Relaxed structures: Pd(111) on HfSiO4(100) (zircon structure)

The metal film is strained to fit the substrate, and the learned potential PET-MAD placed it. DFT then relaxed the substrate's upper half and the film's two nearest planes, with the rest of the film rigid.

The strained film alone (48 Pd atoms), relaxed in r2SCAN+rVV10:
48
Lattice="5.9641 0 0 0 13.1332 0 0 0 28.6382" pbc="T T F"
Pd 1.369 1.057 16.357
Pd 4.348 1.058 16.355
Pd 2.861 3.247 16.355
Pd 5.843 3.247 16.359
Pd 1.372 5.435 16.354
Pd 4.348 5.434 16.358
Pd 2.859 7.627 16.356
Pd 5.842 7.62 16.356
Pd 1.364 9.812 16.355
Pd 4.352 9.812 16.354
Pd 2.858 11.999 16.357
Pd 5.839 12.004 16.354
Pd 2.857 1.516 18.587
Pd 5.84 1.516 18.589
Pd 1.368 3.705 18.588
Pd 4.35 3.705 18.588
Pd 2.86 5.894 18.588
Pd 5.844 5.894 18.588
Pd 1.368 8.083 18.589
Pd 4.352 8.082 18.588
Pd 2.86 10.27 18.588
Pd 5.841 10.272 18.588
Pd 1.368 12.46 18.586
Pd 4.35 12.46 18.588
Pd 1.368 1.981 20.806
Pd 4.35 1.981 20.806
Pd 2.859 4.17 20.806
Pd 5.841 4.17 20.806
Pd 1.368 6.359 20.806
Pd 4.35 6.359 20.806
Pd 2.859 8.547 20.806
Pd 5.841 8.547 20.806
Pd 1.368 10.736 20.806
Pd 4.35 10.736 20.806
Pd 2.859 12.925 20.806
Pd 5.841 12.925 20.806
Pd 1.368 0.522 23.053
Pd 4.35 0.522 23.053
Pd 2.859 2.711 23.053
Pd 5.841 2.711 23.053
Pd 1.368 4.899 23.053
Pd 4.35 4.899 23.053
Pd 2.859 7.088 23.053
Pd 5.841 7.088 23.053
Pd 1.368 9.277 23.053
Pd 4.35 9.277 23.053
Pd 2.859 11.466 23.053
Pd 5.841 11.466 23.053

The substrate's slab alone (12 Hf, 48 O and 12 Si atoms), relaxed in r2SCAN+rVV10:
72
Lattice="5.9641 0 0 0 13.1332 0 0 0 28.6382" pbc="T T F"
O 2.48 1.641 5.5
O 3.483 4.925 5.5
O 2.48 8.208 5.5
O 3.483 11.491 5.5
O 4.838 0.458 6.553
Si 3.689 1.641 6.557
O 4.838 2.825 6.553
O 1.126 3.742 6.553
Si 2.274 4.925 6.557
O 1.126 6.108 6.553
O 4.838 7.025 6.553
Si 3.689 8.208 6.557
O 4.838 9.391 6.553
O 1.126 10.308 6.553
Si 2.274 11.491 6.557
O 1.126 12.674 6.553
Hf 0.808 1.641 6.723
Hf 5.156 4.925 6.723
Hf 0.808 8.208 6.723
Hf 5.156 11.491 6.723
O 2.705 1.641 7.901
O 3.259 4.925 7.901
O 2.705 8.208 7.901
O 3.259 11.492 7.901
O 0.346 1.642 8.747
O 5.618 4.925 8.747
O 0.346 8.208 8.747
O 5.618 11.492 8.747
O 4.144 0.427 9.956
Hf 2.237 1.642 9.956
Si 5.219 1.642 9.956
O 4.144 2.856 9.956
O 1.82 3.711 9.956
Si 0.746 4.925 9.956
Hf 3.728 4.925 9.956
O 1.82 6.139 9.956
O 4.144 6.994 9.956
Hf 2.237 8.208 9.956
Si 5.219 8.208 9.956
O 4.144 9.423 9.956
O 1.82 10.277 9.956
Si 0.746 11.492 9.956
Hf 3.728 11.492 9.956
O 1.82 12.706 9.956
O 0.347 1.642 11.165
O 5.617 4.925 11.165
O 0.347 8.208 11.165
O 5.617 11.492 11.165
O 2.705 1.642 12.011
O 3.259 4.925 12.011
O 2.705 8.208 12.011
O 3.259 11.492 12.011
Hf 0.808 1.642 13.189
Hf 5.156 4.925 13.189
Hf 0.808 8.208 13.189
Hf 5.156 11.492 13.189
O 4.838 0.459 13.359
Si 3.689 1.642 13.354
O 4.838 2.825 13.358
O 1.125 3.742 13.358
Si 2.274 4.925 13.354
O 1.126 6.108 13.359
O 4.838 7.025 13.359
Si 3.689 8.208 13.354
O 4.838 9.391 13.358
O 1.125 10.308 13.358
Si 2.274 11.492 13.354
O 1.126 12.675 13.359
O 2.48 1.642 14.411
O 3.483 4.925 14.411
O 2.48 8.208 14.411
O 3.483 11.491 14.411

The strained film alone (48 Pd atoms), relaxed in r2SCAN+rVV10:
48
Lattice="5.9641 0 0 0 13.1332 0 0 0 28.6382" pbc="T T F"
Pd 1.376 1.444 16.628
Pd 4.358 1.444 16.628
Pd 2.867 3.633 16.628
Pd 5.849 3.633 16.628
Pd 1.376 5.822 16.628
Pd 4.358 5.822 16.628
Pd 2.867 8.011 16.628
Pd 5.849 8.011 16.628
Pd 1.376 10.2 16.628
Pd 4.358 10.2 16.628
Pd 2.867 12.389 16.628
Pd 5.849 12.389 16.628
Pd 2.862 1.84 18.872
Pd 5.844 1.84 18.872
Pd 1.371 4.029 18.872
Pd 4.353 4.029 18.872
Pd 2.862 6.218 18.872
Pd 5.844 6.218 18.872
Pd 1.371 8.407 18.872
Pd 4.353 8.407 18.872
Pd 2.862 10.596 18.872
Pd 5.844 10.596 18.872
Pd 1.371 12.785 18.872
Pd 4.353 12.785 18.872
Pd 2.861 0.118 21.099
Pd 5.843 0.118 21.099
Pd 1.37 2.307 21.099
Pd 4.352 2.307 21.099
Pd 2.861 4.496 21.099
Pd 5.843 4.496 21.099
Pd 1.37 6.685 21.099
Pd 4.352 6.685 21.099
Pd 2.861 8.873 21.099
Pd 5.843 8.873 21.099
Pd 1.37 11.062 21.099
Pd 4.352 11.062 21.099
Pd 1.37 0.848 23.345
Pd 4.352 0.848 23.345
Pd 2.861 3.037 23.345
Pd 5.843 3.037 23.345
Pd 1.37 5.225 23.345
Pd 4.352 5.225 23.345
Pd 2.861 7.414 23.345
Pd 5.843 7.414 23.345
Pd 1.37 9.603 23.345
Pd 4.352 9.603 23.345
Pd 2.861 11.792 23.345
Pd 5.843 11.792 23.345
